Relaxed structures: amorphous Al0.9Tm0.1O1.5 on 4H-SiC

The learned potential PET-MAD made the insulator by melting and quenching. DFT then relaxed each cell, the stacks only partly.

A periodic stack with two interfaces, and hydrogen caps where the channel is cut (Al40C120H24O78Si120Tm4), relaxed in r2SCAN:
386
Lattice="9.2284 5.328 0 -9.2284 5.328 0 0 0 44.3849" pbc="T T T"
Si -4.61 2.67 0.041
Si -9.173 5.335 0.024
Si -3.059 5.307 0.005
Si 0.038 5.346 0.022
Si 1.557 7.988 0.045
Si 6.201 5.303 0.057
Si -1.484 7.996 0.082
C 0.02 1.798 0.533
C 3.092 1.792 0.536
C -4.602 4.449 0.641
C -1.506 4.433 0.59
C 4.644 4.416 0.58
C 1.58 4.474 0.624
C -3.032 7.096 0.624
C 3.09 7.088 0.617
C 6.166 7.085 0.633
C -7.673 4.435 0.667
C 0.025 7.103 0.669
C -1.492 9.777 0.652
Si -3.071 1.772 2.513
Si 0.005 1.782 2.474
Si 3.079 1.78 2.469
Si -7.687 4.439 2.53
Si -4.613 4.443 2.515
Si -1.532 4.435 2.496
Si 1.549 4.447 2.508
Si 4.613 4.433 2.501
Si -3.071 7.099 2.515
Si 0.004 7.101 2.539
Si 3.076 7.096 2.515
Si -1.528 9.772 2.537
C -1.538 0.888 3.142
C 1.538 0.888 3.142
C -6.152 3.552 3.142
C -3.076 3.552 3.142
C 0 3.552 3.142
C 3.076 3.552 3.142
C 6.152 3.552 3.142
C -4.614 6.216 3.142
C -1.538 6.216 3.142
C 1.538 6.216 3.142
C 4.614 6.216 3.142
C 0 8.88 3.142
Si -1.538 0.888 5.036
Si 1.538 0.888 5.036
Si -6.152 3.552 5.036
Si -3.076 3.552 5.036
Si 0 3.552 5.036
Si 3.076 3.552 5.036
Si 6.152 3.552 5.036
Si -4.614 6.216 5.036
Si -1.538 6.216 5.036
Si 1.538 6.216 5.036
Si 4.614 6.216 5.036
Si 0 8.88 5.036
C -3.076 1.776 5.666
C 0 1.776 5.666
C 3.076 1.776 5.666
C -7.69 4.44 5.666
C -4.614 4.44 5.666
C -1.538 4.44 5.666
C 1.538 4.44 5.666
C 4.614 4.44 5.666
C 7.69 4.44 5.666
C -3.076 7.104 5.666
C 0 7.104 5.666
C 3.076 7.104 5.666
Si -3.076 1.776 7.554
Si 0 1.776 7.554
Si 3.076 1.776 7.554
Si -7.69 4.44 7.554
Si -4.614 4.44 7.554
Si -1.538 4.44 7.554
Si 1.538 4.44 7.554
Si 4.614 4.44 7.554
Si 7.69 4.44 7.554
Si -3.076 7.104 7.554
Si 0 7.104 7.554
Si 3.076 7.104 7.554
C 0 0 8.178
C -4.614 2.664 8.178
C -1.538 2.664 8.178
C 1.538 2.664 8.178
C 4.614 2.664 8.178
C -6.152 5.328 8.178
C -3.076 5.328 8.178
C 0 5.328 8.178
C 3.076 5.328 8.178
C 6.152 5.328 8.178
C -1.538 7.992 8.178
C 1.538 7.992 8.178
Si 0 0 10.071
Si -4.614 2.664 10.071
Si -1.538 2.664 10.071
Si 1.538 2.664 10.071
Si 4.614 2.664 10.071
Si -6.152 5.328 10.071
Si -3.076 5.328 10.071
Si 0 5.328 10.071
Si 3.076 5.328 10.071
Si 6.152 5.328 10.071
Si -1.538 7.992 10.071
Si 1.538 7.992 10.071
C -3.076 1.776 10.702
C 0 1.776 10.702
C 3.076 1.776 10.702
C -7.69 4.44 10.702
C -4.614 4.44 10.702
C -1.538 4.44 10.702
C 1.538 4.44 10.702
C 4.614 4.44 10.702
C 7.69 4.44 10.702
C -3.076 7.104 10.702
C 0 7.104 10.702
C 3.076 7.104 10.702
H -3.076 1.776 11.772
H 0 1.776 11.772
H 3.076 1.776 11.772
H -7.69 4.44 11.772
H -4.614 4.44 11.772
H -1.538 4.44 11.772
H 1.538 4.44 11.772
H 4.614 4.44 11.772
H 7.69 4.44 11.772
H -3.076 7.104 11.772
H 0 7.104 11.772
H 3.076 7.104 11.772
H -3.076 1.776 15.632
H 0 1.776 15.632
H 3.076 1.776 15.632
H -7.69 4.44 15.632
H -4.614 4.44 15.632
H -1.538 4.44 15.632
H 1.538 4.44 15.632
H 4.614 4.44 15.632
H 7.69 4.44 15.632
H -3.076 7.104 15.632
H 0 7.104 15.632
H 3.076 7.104 15.632
C -3.076 1.776 16.702
C 0 1.776 16.702
C 3.076 1.776 16.702
C -7.69 4.44 16.702
C -4.614 4.44 16.702
C -1.538 4.44 16.702
C 1.538 4.44 16.702
C 4.614 4.44 16.702
C 7.69 4.44 16.702
C -3.076 7.104 16.702
C 0 7.104 16.702
C 3.076 7.104 16.702
Si 0 0 17.333
Si -4.614 2.664 17.333
Si -1.538 2.664 17.333
Si 1.538 2.664 17.333
Si 4.614 2.664 17.333
Si -6.152 5.328 17.333
Si -3.076 5.328 17.333
Si 0 5.328 17.333
Si 3.076 5.328 17.333
Si 6.152 5.328 17.333
Si -1.538 7.992 17.333
Si 1.538 7.992 17.333
C 0 0 19.227
C -4.614 2.664 19.227
C -1.538 2.664 19.227
C 1.538 2.664 19.227
C 4.614 2.664 19.227
C -6.152 5.328 19.227
C -3.076 5.328 19.227
C 0 5.328 19.227
C 3.076 5.328 19.227
C 6.152 5.328 19.227
C -1.538 7.992 19.227
C 1.538 7.992 19.227
Si -3.076 1.776 19.85
Si 0 1.776 19.85
Si 3.076 1.776 19.85
Si -7.69 4.44 19.85
Si -4.614 4.44 19.85
Si -1.538 4.44 19.85
Si 1.538 4.44 19.85
Si 4.614 4.44 19.85
Si 7.69 4.44 19.85
Si -3.076 7.104 19.85
Si 0 7.104 19.85
Si 3.076 7.104 19.85
C -3.076 1.776 21.738
C 0 1.776 21.738
C 3.076 1.776 21.738
C -7.69 4.44 21.738
C -4.614 4.44 21.738
C -1.538 4.44 21.738
C 1.538 4.44 21.738
C 4.614 4.44 21.738
C 7.69 4.44 21.738
C -3.076 7.104 21.738
C 0 7.104 21.738
C 3.076 7.104 21.738
Si -1.538 0.888 22.368
Si 1.538 0.888 22.368
Si -6.152 3.552 22.368
Si -3.076 3.552 22.368
Si 0 3.552 22.368
Si 3.076 3.552 22.368
Si 6.152 3.552 22.368
Si -4.614 6.216 22.368
Si -1.538 6.216 22.368
Si 1.538 6.216 22.368
Si 4.614 6.216 22.368
Si 0 8.88 22.368
C -1.538 0.888 24.262
C 1.538 0.888 24.262
C -6.152 3.552 24.262
C -3.076 3.552 24.262
C 0 3.552 24.262
C 3.076 3.552 24.262
C 6.152 3.552 24.262
C -4.614 6.216 24.262
C -1.538 6.216 24.262
C 1.538 6.216 24.262
C 4.614 6.216 24.262
C 0 8.88 24.262
Si 0.003 1.774 24.895
Si -7.703 4.447 24.889
Si -4.609 4.444 24.942
Si -1.538 4.445 24.882
Si 1.545 4.439 24.88
Si 4.609 4.433 24.904
Si 7.695 4.442 24.883
Si -6.161 7.089 24.911
Si -3.082 7.093 24.913
Si -0.012 7.1 24.886
Si 3.074 7.1 24.887
Si 6.143 7.106 24.878
C 6.114 7.111 26.748
C -0.015 1.789 26.786
C 1.553 4.436 26.763
C 4.586 4.412 26.837
C -1.53 4.452 26.757
C 7.678 4.45 26.762
C -6.201 7.058 26.816
C -3.104 7.082 26.813
C -0.049 7.093 26.774
C 3.045 7.101 26.763
C 1.481 9.776 26.768
C -4.612 4.446 26.906
Si -1.571 2.692 27.333
Si 6.136 5.333 27.323
Si 1.481 7.994 27.335
Si 1.515 2.674 27.426
Si 0.024 5.315 27.35
Si 3.053 5.344 27.413
Si -4.665 7.913 27.447
Si -1.588 8.01 27.404
Si -0.043 0.026 27.45
Si -6.222 5.267 27.463
Si -3.012 5.324 27.534
Si 4.572 7.973 27.455
O 1.418 8.041 28.931
O -1.653 2.678 28.96
O 0.177 5.192 29.008
O 6.203 5.414 28.989
O -1.721 8.143 29.007
O -0.227 0.193 29.131
O 1.556 2.806 29.073
O -6.49 5.133 29.113
O -2.66 5.313 29.144
O 3.007 5.38 29.131
O -4.798 7.825 29.077
O 4.44 7.843 29.066
Al -1.698 1.103 29.645
Al -1.233 4.994 30.127
Al 1.438 4.308 30.151
Al 3.562 6.833 30.172
Al 1.878 9.132 30.205
Tm 4.961 4.149 30.318
Tm -6.476 6.815 30.563
Al -1.427 7.942 30.657
O 2.938 3.571 31.126
O -0.292 3.83 31.058
O -0.839 6.407 31.201
O 2.441 7.722 31.153
O 0.105 8.732 31.17
O 4.672 6.064 31.299
O 7.345 6.41 31.373
O -6.964 4.855 31.642
O 1.605 5.432 31.643
O -2.853 8.405 31.587
Al 0.868 7.028 31.774
O -4.819 6.27 31.94
Tm -0.061 0.047 32.021
O 1.021 1.78 32.017
Al 5.834 7.114 32.224
O -4.194 3.342 32.318
Al -5.335 4.646 32.497
Al -0.015 3.075 32.607
Al 2.58 4.349 32.726
Al -3.851 7.475 32.753
O 4.258 3.488 33.285
O -1.41 2.634 33.565
O 0.885 7.455 33.59
O 5.869 6.108 33.732
O 1.171 3.793 33.796
O -0.901 9.919 33.846
O 3.147 5.616 33.975
O -3.034 6.706 34.064
Al 4.702 4.883 34.214
O -5.571 4.936 34.348
Al -0.183 8.494 34.545
Al 7.116 5.451 34.768
Al 2.083 6.733 34.783
Al -3.929 5.554 35.025
Al -1.92 3.011 35.186
O -3.244 4.056 35.52
O 5.843 4.333 35.485
Al 0.957 4.141 35.558
Al -6.46 4.206 35.73
O 1.013 9.134 35.693
O 1.12 5.845 35.873
O 3.134 7.749 35.861
O -1.245 8.115 35.934
O -1.634 1.271 35.973
O -0.666 3.767 36.167
O -4.359 6.98 36.194
Al -3 8.127 36.32
O 2.08 3.148 36.564
Al -5.979 7.126 36.928
O -6.198 5.355 37.063
Al 0.064 8.474 37.156
Al 3.105 7.279 37.603
Al -1.462 0.854 37.709
Al -1.221 4.102 37.861
O -0.224 10.128 38.028
O -2.495 5.298 38.218
O 2.6 5.706 38.24
O 6.122 5.783 38.24
O 1.648 8.222 38.188
O -2.876 8.255 38.162
O -0.449 7.144 38.308
O 4.452 8.071 38.31
Al 2.12 3.903 38.414
O -1.673 2.47 38.457
O 3.372 2.544 38.504
O 0.391 4.487 38.484
Al 0.931 6.168 38.884
Al -2.056 6.817 38.966
Al -3.367 2.137 39.201
Tm -4.873 4.815 39.151
Al 6.159 4.36 39.254
Al 0.925 9.464 39.335
O -6.917 4.784 40.175
Al 3.728 2.731 40.251
O -3.42 3.743 40.25
O 2.222 3.696 40.294
O 7.426 4.724 40.313
O 4.818 4.125 40.385
O -4.483 6.605 40.364
O 1.067 6.119 40.626
O -1.812 6.844 40.717
O 5.501 6.713 40.776
O 0.279 8.783 40.834
Al 1.576 4.62 41.726
Al 4.864 5.366 41.682
Al -3.325 6.677 41.719
Al -0.023 7.115 41.695
Al -3.267 2.911 41.779
Al 1.657 9.649 41.889
Al -1.315 9.7 41.891
O 3.248 5.262 42.61
O -1.787 2.673 42.687
O 1.51 3.089 42.698
O -4.318 7.852 42.674
O 0.082 10.489 42.725
O 6.304 5.097 42.769
O -6.331 5.183 42.765
O -3.101 5.294 42.754
O 0.208 5.532 42.758
O 1.455 8.032 42.78
O 4.601 7.966 42.819
O -1.322 8.084 42.793
Si -1.556 2.662 44.295
Si 1.555 2.738 44.276
Si 3.128 5.326 44.349
Si -4.553 7.95 44.305
Si -6.151 5.314 44.364

A periodic stack with two interfaces, and hydrogen caps where the channel is cut (Al40C120H24O78Si120Tm4), relaxed in r2SCAN:
386
Lattice="9.2284 5.328 0 -9.2284 5.328 0 0 0 44.4959" pbc="T T T"
Si 1.583 2.651 0.039
Si -9.193 5.321 0.013
Si -6.121 5.306 0.028
Si 0.046 5.338 -0.003
Si 3.109 5.307 0.029
Si -4.588 7.996 0.029
Si 1.553 8.026 0.032
C -3.062 1.789 0.543
C 0.007 1.776 0.611
C -4.587 4.441 0.641
C -1.526 4.446 0.569
C -6.122 7.089 0.623
C -3.061 7.106 0.647
C 0.003 7.118 0.58
C 3.1 7.11 0.587
C -1.532 9.77 0.58
C 1.566 4.439 0.657
C 4.626 4.434 0.672
C -7.672 4.455 0.674
Si -3.073 1.781 2.482
Si -0.003 1.775 2.508
Si -7.687 4.443 2.533
Si -4.609 4.438 2.513
Si -1.538 4.438 2.49
Si 1.544 4.44 2.523
Si 4.616 4.437 2.531
Si -6.145 7.1 2.516
Si -3.072 7.104 2.516
Si -0.003 7.105 2.495
Si 3.083 7.106 2.496
Si -1.538 9.765 2.493
C -1.538 0.888 3.142
C 1.538 0.888 3.142
C -6.152 3.552 3.142
C -3.076 3.552 3.142
C 0 3.552 3.142
C 3.076 3.552 3.142
C 6.152 3.552 3.142
C -4.614 6.216 3.142
C -1.538 6.216 3.142
C 1.538 6.216 3.142
C 4.614 6.216 3.142
C 0 8.88 3.142
Si -1.538 0.888 5.036
Si 1.538 0.888 5.036
Si -6.152 3.552 5.036
Si -3.076 3.552 5.036
Si 0 3.552 5.036
Si 3.076 3.552 5.036
Si 6.152 3.552 5.036
Si -4.614 6.216 5.036
Si -1.538 6.216 5.036
Si 1.538 6.216 5.036
Si 4.614 6.216 5.036
Si 0 8.88 5.036
C -3.076 1.776 5.666
C 0 1.776 5.666
C 3.076 1.776 5.666
C -7.69 4.44 5.666
C -4.614 4.44 5.666
C -1.538 4.44 5.666
C 1.538 4.44 5.666
C 4.614 4.44 5.666
C 7.69 4.44 5.666
C -3.076 7.104 5.666
C 0 7.104 5.666
C 3.076 7.104 5.666
Si -3.076 1.776 7.554
Si 0 1.776 7.554
Si 3.076 1.776 7.554
Si -7.69 4.44 7.554
Si -4.614 4.44 7.554
Si -1.538 4.44 7.554
Si 1.538 4.44 7.554
Si 4.614 4.44 7.554
Si 7.69 4.44 7.554
Si -3.076 7.104 7.554
Si 0 7.104 7.554
Si 3.076 7.104 7.554
C 0 0 8.178
C -4.614 2.664 8.178
C -1.538 2.664 8.178
C 1.538 2.664 8.178
C 4.614 2.664 8.178
C -6.152 5.328 8.178
C -3.076 5.328 8.178
C 0 5.328 8.178
C 3.076 5.328 8.178
C 6.152 5.328 8.178
C -1.538 7.992 8.178
C 1.538 7.992 8.178
Si 0 0 10.071
Si -4.614 2.664 10.071
Si -1.538 2.664 10.071
Si 1.538 2.664 10.071
Si 4.614 2.664 10.071
Si -6.152 5.328 10.071
Si -3.076 5.328 10.071
Si 0 5.328 10.071
Si 3.076 5.328 10.071
Si 6.152 5.328 10.071
Si -1.538 7.992 10.071
Si 1.538 7.992 10.071
C -3.076 1.776 10.702
C 0 1.776 10.702
C 3.076 1.776 10.702
C -7.69 4.44 10.702
C -4.614 4.44 10.702
C -1.538 4.44 10.702
C 1.538 4.44 10.702
C 4.614 4.44 10.702
C 7.69 4.44 10.702
C -3.076 7.104 10.702
C 0 7.104 10.702
C 3.076 7.104 10.702
H -3.076 1.776 11.772
H 0 1.776 11.772
H 3.076 1.776 11.772
H -7.69 4.44 11.772
H -4.614 4.44 11.772
H -1.538 4.44 11.772
H 1.538 4.44 11.772
H 4.614 4.44 11.772
H 7.69 4.44 11.772
H -3.076 7.104 11.772
H 0 7.104 11.772
H 3.076 7.104 11.772
H -3.076 1.776 15.632
H 0 1.776 15.632
H 3.076 1.776 15.632
H -7.69 4.44 15.632
H -4.614 4.44 15.632
H -1.538 4.44 15.632
H 1.538 4.44 15.632
H 4.614 4.44 15.632
H 7.69 4.44 15.632
H -3.076 7.104 15.632
H 0 7.104 15.632
H 3.076 7.104 15.632
C -3.076 1.776 16.702
C 0 1.776 16.702
C 3.076 1.776 16.702
C -7.69 4.44 16.702
C -4.614 4.44 16.702
C -1.538 4.44 16.702
C 1.538 4.44 16.702
C 4.614 4.44 16.702
C 7.69 4.44 16.702
C -3.076 7.104 16.702
C 0 7.104 16.702
C 3.076 7.104 16.702
Si 0 0 17.333
Si -4.614 2.664 17.333
Si -1.538 2.664 17.333
Si 1.538 2.664 17.333
Si 4.614 2.664 17.333
Si -6.152 5.328 17.333
Si -3.076 5.328 17.333
Si 0 5.328 17.333
Si 3.076 5.328 17.333
Si 6.152 5.328 17.333
Si -1.538 7.992 17.333
Si 1.538 7.992 17.333
C 0 0 19.227
C -4.614 2.664 19.227
C -1.538 2.664 19.227
C 1.538 2.664 19.227
C 4.614 2.664 19.227
C -6.152 5.328 19.227
C -3.076 5.328 19.227
C 0 5.328 19.227
C 3.076 5.328 19.227
C 6.152 5.328 19.227
C -1.538 7.992 19.227
C 1.538 7.992 19.227
Si -3.076 1.776 19.85
Si 0 1.776 19.85
Si 3.076 1.776 19.85
Si -7.69 4.44 19.85
Si -4.614 4.44 19.85
Si -1.538 4.44 19.85
Si 1.538 4.44 19.85
Si 4.614 4.44 19.85
Si 7.69 4.44 19.85
Si -3.076 7.104 19.85
Si 0 7.104 19.85
Si 3.076 7.104 19.85
C -3.076 1.776 21.738
C 0 1.776 21.738
C 3.076 1.776 21.738
C -7.69 4.44 21.738
C -4.614 4.44 21.738
C -1.538 4.44 21.738
C 1.538 4.44 21.738
C 4.614 4.44 21.738
C 7.69 4.44 21.738
C -3.076 7.104 21.738
C 0 7.104 21.738
C 3.076 7.104 21.738
Si -1.538 0.888 22.368
Si 1.538 0.888 22.368
Si -6.152 3.552 22.368
Si -3.076 3.552 22.368
Si 0 3.552 22.368
Si 3.076 3.552 22.368
Si 6.152 3.552 22.368
Si -4.614 6.216 22.368
Si -1.538 6.216 22.368
Si 1.538 6.216 22.368
Si 4.614 6.216 22.368
Si 0 8.88 22.368
C -1.538 0.888 24.262
C 1.538 0.888 24.262
C -6.152 3.552 24.262
C -3.076 3.552 24.262
C 0 3.552 24.262
C 3.076 3.552 24.262
C 6.152 3.552 24.262
C -4.614 6.216 24.262
C -1.538 6.216 24.262
C 1.538 6.216 24.262
C 4.614 6.216 24.262
C 0 8.88 24.262
Si 0.002 1.778 24.895
Si -7.693 4.447 24.912
Si -4.618 4.442 24.876
Si -1.54 4.435 24.873
Si 1.543 4.437 24.914
Si 4.606 4.445 24.906
Si -6.154 7.099 24.87
Si -3.071 7.106 24.875
Si -0.009 7.094 24.879
Si 3.072 7.103 24.875
Si 6.143 7.099 24.909
Si -1.537 9.76 24.928
C -6.15 7.087 26.731
C 3.044 7.115 26.734
C -0.006 1.789 26.776
C -4.626 4.448 26.76
C -1.561 4.421 26.761
C 1.543 4.428 26.829
C 4.584 4.446 26.81
C -7.71 4.451 26.845
C -3.071 7.102 26.763
C -0.035 7.06 26.762
C 6.114 7.094 26.835
C -1.542 9.744 26.864
Si -3.088 5.323 27.343
Si -4.626 7.983 27.318
Si 1.484 7.969 27.333
Si 1.568 2.635 27.433
Si -1.554 2.651 27.36
Si -6.151 5.34 27.413
Si -0.018 5.266 27.392
Si -1.535 7.941 27.444
Si 4.542 8.013 27.385
Si -0.019 0.042 27.485
Si 6.12 5.301 27.478
Si 3.057 5.375 27.48
O 1.774 2.476 29.027
O -1.515 2.699 29.038
O -4.993 2.891 29.013
O -3.111 5.339 29.023
O -4.569 7.823 28.963
O 1.331 7.776 28.962
O -0.066 0.256 29.09
O -0.171 5.199 29.054
O 6.101 5.287 29.084
O -5.978 5.454 29.087
O 3.06 5.659 29.08
O -1.538 7.619 29.146
Al 3.192 1.879 29.931
Al 2.809 7.212 29.919
Al -4.617 4.563 30.045
Al -0.024 6.729 30.018
Al -3.183 7.149 30.005
Al -0.863 1.379 30.147
Al -1.549 4.118 30.251
Al 5.905 4.88 30.766
O -3.234 3.683 30.914
O -4.499 6.218 30.94
O -1.298 5.742 31.138
O 1.357 6.953 31.166
O -3.332 8.487 31.209
O -0.624 2.775 31.332
O 7.532 5.564 31.265
O 3.417 8.478 31.279
O 3.018 2.771 31.413
O 4.768 6.046 31.503
Al -4.163 2.443 31.731
Al 1.84 8.287 32.275
O 0.7 9.566 32.294
Al -4.561 7.449 32.507
Al 8.427 4.928 32.649
Al 2.481 3.708 32.792
Al -1.588 5.668 32.882
Al -0.519 2.664 33.148
O -2.939 6.744 33.306
O -3.814 2.349 33.406
O 4.185 3.758 33.399
O 2.007 5.266 33.5
O 1.23 2.646 33.576
O -1.69 4.014 33.578
O -5.575 6.429 33.55
O -0.997 1.055 33.771
O -0.458 6.691 33.803
O -1.819 9.369 33.816
Tm 4.113 5.845 33.87
O 2.368 7.792 33.897
Al -1.886 7.688 34.372
Al 2.345 1.525 34.507
Al -3.313 3.505 34.586
Al 1.102 6.413 34.682
Al 7.351 5.372 35.016
O -7.603 5.423 35.286
O -4.931 3.574 35.437
Al 2.463 9.054 35.42
O 5.766 5.863 35.48
O 0.553 4.969 35.886
O 1.083 7.943 35.924
O 3.222 5.464 35.998
O 2.627 2.422 36.107
O -2.585 3.842 36.129
O -1.825 7.673 36.061
O -0.284 2.422 36.303
O 8.402 4.886 36.347
Al 0.365 0.853 36.507
Al 2.057 4.168 36.469
Al -0.89 4.032 36.627
Al -0.453 8.424 36.745
Al 4.691 5.915 36.866
Al -4.28 3.866 37.172
O -6.082 4.545 37.335
Al -6.31 6.415 37.424
O 4.987 7.382 37.905
O 1.253 0.744 37.966
O -3.709 5.154 38.145
O 2.001 4.232 38.286
O -0.939 4.679 38.337
O 4.884 4.854 38.269
O -0.028 8.265 38.408
O -5.632 7.368 38.708
Al 3.634 3.804 39.058
Tm 1.697 9.614 39.117
Al 0.554 4.62 39.321
Al -2.541 5.221 39.364
Al 5.411 6.287 39.375
Al -0.294 7.416 39.952
O 0.99 6.171 40.102
O 6.978 6.507 40.218
O -1.845 6.599 40.288
O -0.151 3.468 40.544
Al -6.008 6.947 40.494
O -3.024 3.934 40.572
O -7.377 5.844 40.633
O 4.275 5.814 40.587
O 3.23 3.418 40.74
O -6.135 3.595 40.731
O 5.921 3.517 40.846
O 0.267 8.931 40.776
O -4.509 6.139 40.907
Al -1.831 2.735 40.959
Tm 7.613 4.604 41.541
Tm 2.683 6.911 41.507
Al -4.571 4.463 41.745
Al -3.155 7.166 41.732
Al 4.529 4.318 41.83
Al -7.599 4.516 41.945
Al 0.304 3.616 42.232
O -1.302 2.735 42.722
O -4.596 2.87 42.768
O -3.242 5.475 42.845
O -1.745 7.97 42.79
O 1.55 2.673 42.913
O 4.726 2.751 42.891
O -6.126 5.138 42.884
O 0.173 5.22 42.865
O 6.006 5.242 42.851
O 3.247 5.258 42.881
O 1.607 8.187 42.901
O 0.139 10.544 42.862
Si -4.597 2.706 44.408
Si -1.513 2.667 44.445
Si -1.561 7.981 44.434
Si 6.128 5.319 44.485
Si -3.083 5.356 44.479
